Relaxed structures from a DFT study of Cu on Si's site in SiGe (F-43m)

They can include metastable forms and reference structures, such as a clean host or a free molecule. Learned potentials proposed many of the starting structures, and made any amorphous part.

A periodic cell (CuGe128Si127, charge -1, net moment 2 μB), relaxed in HSE06:
256
Lattice="-11.1025 11.1025 11.1025 11.1025 -11.1025 11.1025 11.1025 11.1025 -11.1025" pbc="T T T"
Si 6.945 9.709 -6.944
Si 12.491 9.709 -6.938
Ge 11.102 8.319 -5.552
Ge 8.334 11.101 -5.56
Ge 13.875 5.562 -5.527
Si 9.713 4.165 -4.151
Si 15.269 4.167 -4.153
Si 6.94 6.938 -4.165
Si 9.714 9.711 -4.166
Si 6.946 12.49 -4.177
Si 12.491 6.949 -4.146
Ge 2.775 2.778 -2.776
Ge 8.322 2.778 -2.767
Ge 13.878 2.776 -2.769
Ge 5.548 5.556 -2.774
Ge 11.1 5.557 -2.766
Ge 8.322 8.329 -2.774
Ge 5.557 11.106 -2.795
Ge 11.1 11.103 -2.776
Ge 8.318 13.878 -2.774
Ge 5.546 16.65 -2.776
Ge 2.775 19.421 -2.774
Si 4.157 1.388 -1.383
Si 9.711 1.387 -1.383
Si 15.268 1.389 -1.383
Si 1.389 4.169 -1.388
Si 6.933 4.167 -1.383
Si 12.491 4.166 -1.383
Si 4.158 6.949 -1.391
Si 9.71 6.944 -1.383
Si 6.928 9.719 -1.39
Si 4.157 12.478 -1.411
Si 9.708 12.489 -1.389
Si 6.921 15.256 -1.38
Si 4.152 18.023 -1.379
Ge 8.321 -0.003 0.002
Ge 13.88 -0.002 0.002
Ge 19.435 -0.003 0.004
Ge 0.004 2.779 0.002
Ge 5.545 2.779 0.003
Ge 11.099 2.778 0.002
Ge 16.658 2.778 0.003
Ge 2.771 5.562 0.001
Ge 8.317 5.56 0.003
Ge 13.88 5.556 0.003
Ge 11.099 8.333 0.003
Ge 0.008 8.354 -0.001
Ge 5.526 8.351 0.006
Ge 8.315 11.107 0.001
Ge 2.71 11.157 -0.046
Ge 0.057 13.809 -0.048
Ge 5.519 13.869 0.004
Ge 2.765 16.621 0.003
Ge 0.003 19.418 0.001
Si 1.387 1.388 1.388
Si 6.933 1.388 1.388
Si 12.49 1.388 1.388
Si 18.046 1.388 1.388
Si -1.383 4.17 1.389
Si 4.157 4.17 1.388
Si 9.709 4.169 1.388
Si 15.27 4.169 1.388
Si 12.49 6.944 1.388
Si 1.387 6.957 1.388
Si 6.924 6.953 1.385
Si 9.707 9.72 1.388
Si -1.338 9.766 1.412
Si 4.11 9.768 1.361
Cu 1.39 12.495 1.389
Si 6.92 12.49 1.389
Si -1.334 15.212 1.358
Si 4.108 15.211 1.422
Si 1.387 18.023 1.388
Si -1.383 20.81 1.388
Ge 0.003 -0.004 2.775
Ge 5.544 -0.003 2.772
Ge 11.1 -0.002 2.774
Ge 16.658 -0.003 2.774
Ge -2.77 2.779 2.773
Ge 2.77 2.779 2.774
Ge 8.322 2.778 2.773
Ge 13.88 2.778 2.774
Ge 0.003 5.562 2.775
Ge 5.543 5.561 2.775
Ge 11.099 5.556 2.774
Ge 8.316 8.335 2.775
Ge -2.753 8.351 2.77
Ge 2.767 8.355 2.775
Ge 5.52 11.114 2.777
Ge 0.058 11.158 2.819
Ge 2.712 13.811 2.826
Ge -2.747 13.87 2.773
Ge 8.315 13.875 2.776
Ge 0.011 16.622 2.775
Ge 5.526 16.629 2.771
Ge -2.768 19.419 2.775
Ge 2.771 19.418 2.776
Si 6.933 -1.391 4.159
Si 12.491 -1.391 4.159
Si -1.382 1.388 4.159
Si 4.155 1.387 4.157
Si 9.711 1.389 4.159
Si 15.268 1.387 4.159
Si -4.159 4.167 4.159
Si 1.386 4.169 4.165
Si 6.932 4.169 4.158
Si 12.489 4.166 4.159
Si -1.384 6.949 4.166
Si 9.709 6.946 4.158
Si 4.154 6.955 4.157
Si -4.154 9.72 4.166
Si 1.378 9.718 4.19
Si 6.922 9.725 4.157
Si -1.383 12.481 4.188
Si 4.164 12.509 4.195
Si 9.708 12.492 4.165
Si -4.148 15.257 4.157
Si 1.407 15.265 4.192
Si 6.929 15.262 4.168
Si -1.378 18.024 4.156
Si 4.159 18.032 4.168
Ge 11.099 -2.781 5.542
Ge 16.656 -2.778 5.545
Ge 8.321 -0.002 5.542
Ge 13.877 0 5.545
Ge 5.541 2.777 5.54
Ge 11.102 2.776 5.545
Ge 16.658 2.778 5.543
Ge 8.323 5.554 5.545
Ge 13.88 5.556 5.543
Ge 11.101 8.335 5.542
Ge 5.548 -2.779 5.55
Ge 2.774 -0.002 5.552
Ge -0.001 2.778 5.552
Ge -2.774 5.556 5.55
Ge 2.775 5.558 5.551
Ge -5.547 8.329 5.55
Ge 0.003 8.32 5.572
Ge 5.547 8.331 5.553
Ge -2.782 11.107 5.571
Ge 2.783 11.1 5.567
Ge 8.319 11.103 5.551
Ge -5.544 13.878 5.551
Ge -0.003 13.885 5.566
Ge 5.563 13.875 5.577
Ge -2.772 16.65 5.553
Si 9.714 -6.937 6.942
Si 6.939 -4.162 6.941
Si 12.49 -4.174 6.923
Si 4.165 -1.388 6.942
Si 9.712 -1.389 6.926
Si 15.267 -1.39 6.93
Si 1.387 1.388 6.939
Si 6.927 1.388 6.921
Si 12.489 1.388 6.933
Si -1.392 4.164 6.942
Si 4.163 4.166 6.937
Si 9.711 4.166 6.929
Si 15.266 4.164 6.927
Si -4.165 6.938 6.942
Si 6.937 6.94 6.937
Si 12.489 6.948 6.924
Si -6.94 9.711 6.942
Si -1.39 9.713 6.948
Si 9.711 9.715 6.937
Si 1.388 12.491 6.946
Si -6.937 15.266 6.937
Si 1.387 6.931 6.954
Si 4.164 9.714 6.952
Si -4.172 12.49 6.953
Si 6.95 12.491 6.957
Ge 8.336 -8.326 8.339
Ge 5.554 -5.548 8.334
Ge 11.102 -5.545 8.327
Ge 2.776 -2.766 8.338
Ge 8.33 -2.772 8.325
Ge 13.874 -2.786 8.303
Ge 5.557 0 8.327
Ge 11.095 -0.005 8.311
Ge 2.777 2.775 8.327
Ge 8.314 2.772 8.302
Ge 13.881 2.781 8.313
Ge -0.002 5.544 8.336
Ge 5.555 5.549 8.329
Ge 11.105 5.559 8.306
Ge -2.779 8.324 8.333
Ge 2.778 8.322 8.336
Ge 8.329 8.323 8.329
Ge -5.559 11.101 8.336
Ge 0 11.103 8.334
Ge 5.556 11.1 8.337
Ge 11.102 11.1 8.327
Si 9.722 -9.715 9.722
Si 6.945 -6.934 9.721
Si 4.168 -4.157 9.721
Si 9.723 -4.149 9.721
Si 1.387 -1.38 9.721
Si 6.954 -1.379 9.721
Si 12.501 -1.388 9.685
Si 4.168 1.389 9.714
Si 9.712 1.403 9.683
Si 1.387 4.157 9.72
Si 6.948 4.159 9.711
Si 12.473 4.159 9.69
Si -1.394 6.933 9.72
Si 4.166 6.934 9.72
Si 9.718 6.929 9.712
Si -4.171 9.709 9.72
Si 1.386 9.712 9.72
Si 6.944 9.711 9.72
Si 12.488 9.708 9.714
Ge 8.334 -5.542 11.104
Ge 5.56 -2.768 11.103
Ge 2.779 0.005 11.105
Ge 8.354 0.01 11.101
Ge -0.005 2.772 11.104
Ge 5.561 2.772 11.103
Ge -2.787 5.544 11.104
Ge 2.778 5.545 11.106
Ge 8.351 5.527 11.108
Ge -5.56 8.316 11.104
Ge -0.003 8.322 11.105
Ge 5.56 8.318 11.106
Ge -8.332 11.098 11.104
Si 6.952 -4.15 12.493
Si 4.17 -1.382 12.491
Si 1.387 1.388 12.491
Si 6.956 1.388 12.49
Si -1.396 4.158 12.491
Si 4.17 4.158 12.49
Si -4.178 6.925 12.495
Si 1.387 6.934 12.491
Si 6.953 6.925 12.487
Si -6.945 9.707 12.491
Si -1.394 9.71 12.491
Si 4.168 9.71 12.49
Ge 5.559 -5.542 13.876
Ge 2.778 -2.77 13.876
Ge -0.005 0.004 13.877
Ge 5.561 0.004 13.878
Ge 2.779 2.771 13.877
Ge -0.004 5.545 13.875
Ge 5.561 5.544 13.878
Ge -2.785 8.318 13.875
Ge 2.777 8.322 13.876
Si 4.166 -4.158 15.262
Si 1.387 -1.381 15.261
Si 4.169 1.386 15.267
Si 1.387 4.156 15.26
Si -1.392 6.934 15.262
Si 4.168 6.933 15.261
Ge 2.776 5.542 16.644
Ge 2.777 0 16.655
Ge -0.003 2.775 16.655
Ge -2.78 5.549 16.653
Si 1.387 1.388 18.042

A periodic cell (CuGe128Si127, charge -1), relaxed in HSE06:
256
Lattice="-11.1025 11.1025 11.1025 11.1025 -11.1025 11.1025 11.1025 11.1025 -11.1025" pbc="T T T"
Si 9.744 9.795 -9.69
Ge 8.34 8.398 -8.313
Si 9.714 6.981 -6.939
Si 6.963 9.795 -6.909
Ge 8.331 5.578 -5.555
Ge 13.865 5.576 -5.554
Ge 5.562 8.363 -5.557
Ge 11.088 8.399 -5.565
Ge 8.294 11.269 -5.52
Ge 5.539 13.876 -5.54
Si 4.171 4.172 -4.169
Si 9.713 4.18 -4.17
Si 15.252 4.176 -4.171
Si 6.942 6.967 -4.167
Si 12.473 6.982 -4.18
Si 4.155 9.719 -4.155
Si 9.684 9.796 -4.189
Si 6.87 12.491 -4.094
Ge 8.331 2.783 -2.785
Ge 5.557 5.565 -2.782
Ge 11.099 5.576 -2.788
Ge 8.333 8.363 -2.787
Ge 2.765 13.881 -2.766
Ge 8.315 13.876 -2.764
Ge 5.55 16.646 -2.775
Ge 5.501 11.102 -2.726
Si 6.944 4.172 -1.395
Si 12.482 4.176 -1.401
Si 18.033 4.16 -1.396
Si 4.161 6.939 -1.386
Si 9.711 6.959 -1.395
Si 1.379 9.703 -1.374
Si 6.93 9.719 -1.379
Si 4.128 12.492 -1.353
Si 1.382 15.274 -1.38
Si 6.936 15.265 -1.378
Ge 0.011 2.773 -0.011
Ge 5.56 2.779 -0.01
Ge 11.099 2.781 -0.01
Ge 16.604 2.777 -0.049
Ge 2.776 5.544 -0.001
Ge 8.329 5.561 -0.007
Ge 13.872 5.553 -0.003
Ge -0.003 8.303 0.012
Ge 5.547 8.326 0.006
Ge 11.103 8.329 0.005
Ge 2.75 11.098 0.025
Ge 8.324 11.106 0.005
Ge -0.005 13.885 0.01
Ge 5.541 13.881 0.01
Ge 2.769 16.668 0.006
Ge -0.007 19.465 0.012
Si 1.456 1.388 1.319
Si 17.972 1.387 1.319
Si 15.255 -1.386 1.386
Si 6.943 1.386 1.38
Si 12.485 1.39 1.38
Si 4.173 4.162 1.386
Si 9.714 4.167 1.382
Si 15.257 4.16 1.38
Si 1.371 6.897 1.404
Si 6.94 6.941 1.39
Si 12.488 6.938 1.39
Si -1.389 9.699 1.395
Si 4.15 9.703 1.396
Si 9.714 9.718 1.391
Si 1.371 12.492 1.404
Si 6.93 12.489 1.393
Si -1.387 15.283 1.395
Si 4.155 15.274 1.394
Si 1.384 18.069 1.391
Ge 0.03 0.166 2.744
Ge 19.397 2.61 2.744
Ge 8.327 -2.774 2.776
Ge 13.872 -2.774 2.774
Ge 2.763 -2.739 2.782
Ge 5.556 0.003 2.773
Ge 11.1 0.001 2.771
Ge 16.642 0.003 2.765
Ge 2.786 2.773 2.765
Ge 8.328 2.775 2.771
Ge 13.872 2.773 2.773
Ge -0.014 5.481 2.79
Ge 5.556 5.55 2.774
Ge 11.101 5.55 2.776
Ge 16.665 5.515 2.782
Ge -2.772 8.301 2.78
Ge 2.763 8.303 2.779
Ge 8.327 8.329 2.777
Ge 13.885 8.318 2.778
Ge -0.008 11.094 2.783
Ge 5.54 11.098 2.779
Ge -2.769 13.888 2.783
Ge 2.766 13.886 2.781
Ge 8.321 13.878 2.777
Ge -0.005 16.681 2.78
Si 1.362 -1.306 4.134
Si 18.067 4.083 4.135
Si 9.714 -4.163 4.164
Si 4.155 -4.143 4.16
Si 15.273 -4.144 4.167
Si 6.941 -1.384 4.164
Si 12.487 -1.384 4.164
Cu -1.387 1.389 4.165
Si 4.168 1.388 4.164
Si 9.714 1.388 4.164
Si 15.26 1.388 4.164
Si 1.362 4.084 4.194
Si 6.941 4.161 4.164
Si 12.487 4.161 4.164
Si -1.388 6.898 4.164
Si 4.156 6.92 4.167
Si 9.714 6.939 4.164
Si 15.273 6.92 4.16
Si -4.157 9.699 4.163
Si 1.38 9.699 4.165
Si 6.933 9.712 4.164
Si -1.388 12.491 4.164
Si 4.153 12.491 4.164
Si -4.157 15.283 4.165
Si 1.38 15.283 4.163
Si 6.933 15.27 4.163
Ge 13.885 -5.541 5.549
Ge -2.762 5.481 5.538
Ge 2.764 5.516 5.545
Ge -5.54 8.303 5.549
Ge -0.005 8.301 5.547
Ge 5.544 8.318 5.549
Ge -2.769 11.094 5.544
Ge 2.766 11.096 5.547
Ge 8.321 11.103 5.55
Ge -5.543 13.885 5.547
Ge -0.008 13.888 5.544
Ge 5.54 13.883 5.549
Ge 5.556 -2.774 5.553
Ge 11.101 -2.774 5.551
Ge 2.786 0.003 5.562
Ge 8.328 0.001 5.556
Ge 13.872 0.003 5.554
Ge 0.031 2.612 5.583
Ge 5.556 2.773 5.554
Ge 11.1 2.776 5.556
Ge 8.327 5.55 5.551
Ge 13.872 5.55 5.553
Ge 11.101 8.329 5.55
Si 6.94 -4.164 6.938
Si 12.488 -4.162 6.937
Si 4.173 -1.386 6.941
Si 9.714 -1.391 6.945
Si 6.943 1.39 6.947
Si 12.485 1.386 6.948
Si -1.358 4.084 6.915
Si 4.171 4.16 6.947
Si 9.714 4.167 6.945
Si 15.255 4.162 6.941
Si -4.147 6.897 6.923
Si 1.384 6.912 6.936
Si 6.94 6.938 6.937
Si 12.488 6.941 6.938
Si -6.926 9.703 6.931
Si -1.387 9.699 6.932
Si 4.155 9.707 6.934
Si 9.714 9.718 6.936
Si -4.148 12.492 6.923
Si 1.371 12.49 6.923
Si 6.93 12.493 6.934
Si 1.456 1.389 7.008
Ge 11.103 -5.553 8.322
Ge 5.547 -5.549 8.321
Ge 2.776 -2.767 8.328
Ge 8.329 -2.785 8.334
Ge 13.872 -2.777 8.33
Ge 0.01 0.003 8.338
Ge 5.56 -0.003 8.337
Ge 11.099 -0.004 8.338
Ge 8.329 2.781 8.337
Ge -0.007 5.516 8.316
Ge 5.556 5.553 8.33
Ge 11.099 5.561 8.334
Ge -2.773 8.303 8.315
Ge 2.769 8.314 8.321
Ge 8.325 8.329 8.322
Ge -5.527 11.098 8.302
Ge -0.005 11.096 8.318
Ge 5.541 11.1 8.318
Ge -8.318 13.881 8.317
Ge 2.751 13.884 8.303
Ge 8.324 13.876 8.322
Ge 2.825 2.777 8.377
Si 12.492 -6.94 9.705
Si 4.161 -4.163 9.713
Si 9.711 -4.183 9.723
Si 1.389 -1.386 9.725
Si 6.944 -1.395 9.723
Si -1.388 1.388 9.72
Si 4.198 1.387 9.75
Si 9.714 1.388 9.725
Si 1.395 4.16 9.723
Si 6.947 4.176 9.728
Si -6.938 6.939 9.713
Si -1.385 6.92 9.708
Si 4.165 6.94 9.717
Si 9.718 6.959 9.722
Si -9.707 9.719 9.707
Si -4.156 9.703 9.702
Si 1.382 9.707 9.707
Si 6.936 9.716 9.704
Si -6.905 12.492 9.68
Si -1.388 12.491 9.705
Si 4.128 12.489 9.68
Ge 8.333 -5.587 11.115
Ge 5.557 -2.789 11.109
Ge 2.785 -0.003 11.112
Ge 8.331 -0.007 11.112
Ge 0.002 2.773 11.108
Ge 5.575 2.781 11.127
Ge -2.778 5.55 11.108
Ge 2.778 5.553 11.108
Ge 8.329 5.576 11.115
Ge -5.546 8.326 11.099
Ge -0.003 8.318 11.096
Ge 5.55 8.335 11.102
Ge -8.278 11.102 11.053
Ge -2.773 11.098 11.092
Ge 2.766 11.1 11.093
Ge 8.315 11.105 11.091
Si 9.685 -7.02 12.516
Si 6.942 -4.191 12.494
Si 4.171 -1.395 12.496
Si 1.395 1.39 12.495
Si 6.955 1.387 12.507
Si -1.389 4.161 12.493
Si 4.176 4.176 12.499
Si -4.162 6.941 12.492
Si 1.385 6.938 12.492
Si 6.955 6.982 12.507
Si -6.931 9.719 12.482
Si -1.388 9.712 12.485
Ge 0.004 0.001 13.88
Ge 5.56 -0.007 13.883
Ge 2.785 2.781 13.881
Ge -0.001 5.55 13.879
Ge -5.559 5.561 13.881
Ge 5.563 5.576 13.881
Si 1.393 -1.391 15.266
Si -1.388 1.388 15.266
Si 4.173 1.388 15.266
Si 1.393 4.167 15.266
Ge 2.786 -0.005 16.651
Ge 0.004 2.776 16.652
Ge -2.776 5.55 16.653
Si 1.396 1.386 18.037
Si -1.388 4.161 18.039
Ge 2.778 -2.777 19.424
Ge 0.002 0.003 19.424
Si -1.388 1.388 20.812

A periodic cell (CuGe128Si127, charge -2, net moment 1 μB), relaxed in HSE06:
256
Lattice="-11.1025 11.1025 11.1025 11.1025 -11.1025 11.1025 11.1025 11.1025 -11.1025" pbc="T T T"
Si 6.948 9.707 -6.944
Si 12.492 9.703 -6.943
Ge 5.552 8.327 -5.553
Ge 11.103 8.31 -5.559
Ge 8.344 11.101 -5.569
Ge 5.555 13.88 -5.552
Si 4.162 4.167 -4.161
Si 15.271 4.164 -4.163
Si 6.942 6.937 -4.167
Si 12.495 6.934 -4.162
Si 4.169 9.715 -4.164
Si 9.72 9.707 -4.173
Si 6.963 12.488 -4.187
Ge 2.772 2.781 -2.77
Ge 8.322 2.778 -2.774
Ge 11.101 5.55 -2.776
Ge 5.547 5.559 -2.772
Ge 8.329 8.327 -2.777
Ge 13.876 8.327 -2.775
Ge 5.581 11.109 -2.806
Ge 11.102 11.1 -2.781
Ge 2.778 13.875 -2.763
Ge 5.548 16.647 -2.773
Ge 2.774 19.413 -2.768
Si 4.151 1.388 -1.375
Si 15.269 1.391 -1.388
Si 1.389 4.176 -1.383
Si 6.937 4.167 -1.386
Si 12.491 4.161 -1.389
Si 9.716 6.938 -1.389
Si 4.163 6.957 -1.388
Si 6.939 9.715 -1.394
Si 1.431 9.767 -1.365
Si 4.193 12.465 -1.418
Si 9.713 12.488 -1.391
Si 6.935 15.259 -1.382
Si 4.147 18.01 -1.371
Si 1.386 20.805 -1.383
Ge 2.769 -0.006 0.006
Ge 8.321 -0.002 0
Ge 13.878 0.003 -0.001
Ge 19.434 -0.005 0.003
Ge 0.005 2.783 0.006
Ge 5.545 2.781 0.003
Ge 11.101 2.774 -0.001
Ge 16.659 2.779 0
Ge 2.772 5.572 0.003
Ge 8.328 5.551 0.002
Ge 13.877 5.55 0
Ge 5.549 8.341 0.011
Ge 11.101 8.329 0.001
Ge 0.011 8.385 0.011
Ge 8.322 11.105 0
Ge 2.771 11.218 0.009
Ge 0.005 13.765 0.008
Ge 5.539 13.874 -0.004
Ge 2.764 16.597 0.01
Ge 0.002 19.409 0.003
Si 4.144 9.764 1.345
Si 9.714 -1.386 1.389
Si 15.265 -1.385 1.388
Si 1.387 1.388 1.388
Si 6.933 1.388 1.388
Si 12.49 1.388 1.388
Si 18.046 1.388 1.388
Si -1.384 4.176 1.39
Si 4.158 4.176 1.386
Si 9.715 4.162 1.388
Si 15.265 4.162 1.389
Si 6.94 6.944 1.382
Si 12.49 6.939 1.388
Si 1.388 6.973 1.388
Si 9.712 9.718 1.387
Si -1.365 9.768 1.43
Cu 1.387 12.491 1.386
Si 6.93 12.49 1.388
Si 4.14 15.214 1.429
Si 1.387 18.009 1.388
Si -1.384 20.805 1.386
Ge 13.877 -2.774 2.777
Ge 0.005 -0.006 2.77
Ge 5.545 -0.005 2.773
Ge 11.101 0.002 2.777
Ge 16.658 -0.002 2.776
Ge -2.771 2.781 2.773
Ge 2.769 2.783 2.77
Ge 8.321 2.778 2.776
Ge 13.879 2.774 2.777
Ge 0.003 5.572 2.773
Ge 5.543 5.568 2.775
Ge 11.103 5.55 2.777
Ge 8.326 8.329 2.777
Ge 2.766 8.384 2.765
Ge 5.539 11.106 2.779
Ge 0.008 11.22 2.772
Ge 2.768 13.761 2.771
Ge -2.764 13.875 2.779
Ge 8.322 13.876 2.776
Ge 0.008 16.597 2.765
Ge 5.546 16.638 2.765
Ge -2.769 19.413 2.775
Ge 2.772 19.409 2.773
Si 4.147 6.971 4.148
Si 1.346 9.765 4.143
Si 1.428 15.215 4.142
Si -1.373 18.01 4.148
Si 9.716 -4.162 4.165
Si 6.937 -1.39 4.163
Si 12.491 -1.385 4.166
Si -1.376 1.388 4.152
Si 4.151 1.388 4.152
Si 9.711 1.391 4.165
Si 15.269 1.386 4.165
Si -4.162 4.167 4.163
Si 1.386 4.176 4.159
Si 6.929 4.172 4.158
Si 12.489 4.161 4.166
Si 9.713 6.941 4.162
Si 15.263 6.938 4.165
Si -1.388 6.958 4.164
Si -4.164 9.715 4.17
Si 6.936 9.722 4.158
Si -1.419 12.467 4.194
Si 4.193 12.514 4.194
Si 4.163 18.024 4.164
Ge 5.547 -2.783 5.548
Ge 2.772 -0.005 5.546
Ge 0.002 2.781 5.546
Ge 5.533 2.778 5.534
Ge -2.773 5.56 5.548
Ge 2.774 5.568 5.544
Ge 8.325 5.552 5.549
Ge 0.01 8.342 5.549
Ge 5.549 8.334 5.549
Ge 2.779 11.106 5.541
Ge -0.005 13.875 5.54
Ge -2.774 16.647 5.549
Ge 2.764 16.639 5.548
Ge 8.328 -5.55 5.553
Ge 13.875 -5.55 5.551
Ge 11.101 -2.773 5.553
Ge 8.322 -0.002 5.55
Ge 13.878 0.003 5.556
Ge 11.101 2.774 5.556
Ge 13.879 5.55 5.552
Ge -5.554 8.327 5.553
Ge 11.104 8.327 5.55
Ge -2.807 11.109 5.582
Ge 8.328 11.101 5.555
Ge -5.553 13.88 5.556
Ge 5.581 13.872 5.581
Si 9.719 -6.93 6.949
Si 6.942 -4.16 6.943
Si 12.496 -4.158 6.939
Si 4.162 -1.39 6.937
Si 9.72 -1.379 6.943
Si 1.387 1.388 6.934
Si 6.915 1.391 6.915
Si 12.49 1.388 6.948
Si -1.388 4.167 6.937
Si 4.157 4.172 6.93
Si 9.708 4.164 6.939
Si 15.259 4.156 6.943
Si -4.168 6.937 6.943
Si 1.381 6.944 6.941
Si 6.935 6.942 6.936
Si 12.484 6.935 6.938
Si -6.945 9.707 6.949
Si -1.394 9.715 6.94
Si 4.157 9.722 6.937
Si 9.715 9.712 6.941
Si 1.387 12.491 6.931
Si -1.383 15.259 6.937
Si -4.188 12.488 6.963
Si 6.962 12.494 6.963
Ge 8.344 -8.324 8.345
Ge 5.552 -5.55 8.329
Ge 11.103 -5.534 8.335
Ge 8.329 -2.768 8.329
Ge 13.867 -2.76 8.331
Ge 5.549 -0.001 8.323
Ge 11.099 0.005 8.34
Ge -2.775 2.778 8.323
Ge 2.775 2.778 8.322
Ge 8.296 2.77 8.297
Ge 11.113 5.537 8.33
Ge 0.001 5.552 8.328
Ge 5.548 5.552 8.326
Ge -2.778 8.327 8.329
Ge 2.776 8.329 8.327
Ge 8.33 8.32 8.331
Ge -5.57 11.101 8.345
Ge -0.001 11.105 8.323
Ge 5.555 11.101 8.329
Ge 11.105 11.098 8.332
Ge 2.776 13.876 8.323
Si 9.726 -9.714 9.727
Si 6.948 -6.93 9.72
Si 4.164 -4.162 9.717
Si 9.73 -4.131 9.731
Si 1.388 -1.386 9.715
Si 6.942 -1.38 9.721
Si 4.164 1.391 9.711
Si 9.684 1.415 9.685
Si 12.446 4.113 9.735
Si 1.387 4.162 9.715
Si 6.938 4.164 9.709
Si -1.39 6.938 9.717
Si 4.161 6.941 9.714
Si 9.713 6.922 9.715
Si -4.173 9.707 9.721
Si 1.386 9.718 9.713
Si 6.94 9.712 9.716
Si -1.392 12.488 9.714
Ge 8.334 -5.534 11.104
Ge 5.552 -2.773 11.102
Ge 2.776 0.002 11.102
Ge 8.339 0.005 11.099
Ge -0.002 2.774 11.102
Ge 5.555 2.774 11.102
Ge -2.777 5.55 11.102
Ge 8.328 5.538 11.113
Ge 2.776 5.55 11.104
Ge -5.56 8.31 11.104
Ge 0 8.329 11.102
Ge 5.549 8.328 11.105
Si 9.733 4.115 12.447
Si 6.938 -4.157 12.496
Si 4.165 -1.385 12.492
Si 1.387 1.388 12.491
Si 6.947 1.388 12.491
Si -1.39 4.161 12.492
Si 4.165 4.161 12.49
Si -4.164 6.933 12.496
Si 1.387 6.939 12.491
Si 6.936 6.935 12.485
Si -6.944 9.703 12.492
Ge 5.55 -5.55 13.876
Ge 2.776 -2.774 13.878
Ge 8.331 -2.759 13.868
Ge -0.002 0.003 13.879
Ge 5.555 0.003 13.879
Ge 2.776 2.774 13.879
Ge 5.551 5.55 13.879
Ge -0.001 5.55 13.878
Ge -2.776 8.326 13.876
Si 1.387 -1.386 15.266
Si -1.389 1.391 15.27
Si 4.164 1.386 15.27
Si -4.164 4.164 15.272
Si 1.388 4.162 15.266
Si 6.941 4.156 15.261
Si 4.164 6.938 15.264
Ge 2.775 -0.002 16.659
Ge -0.001 2.779 16.659
Si 1.387 1.388 18.047
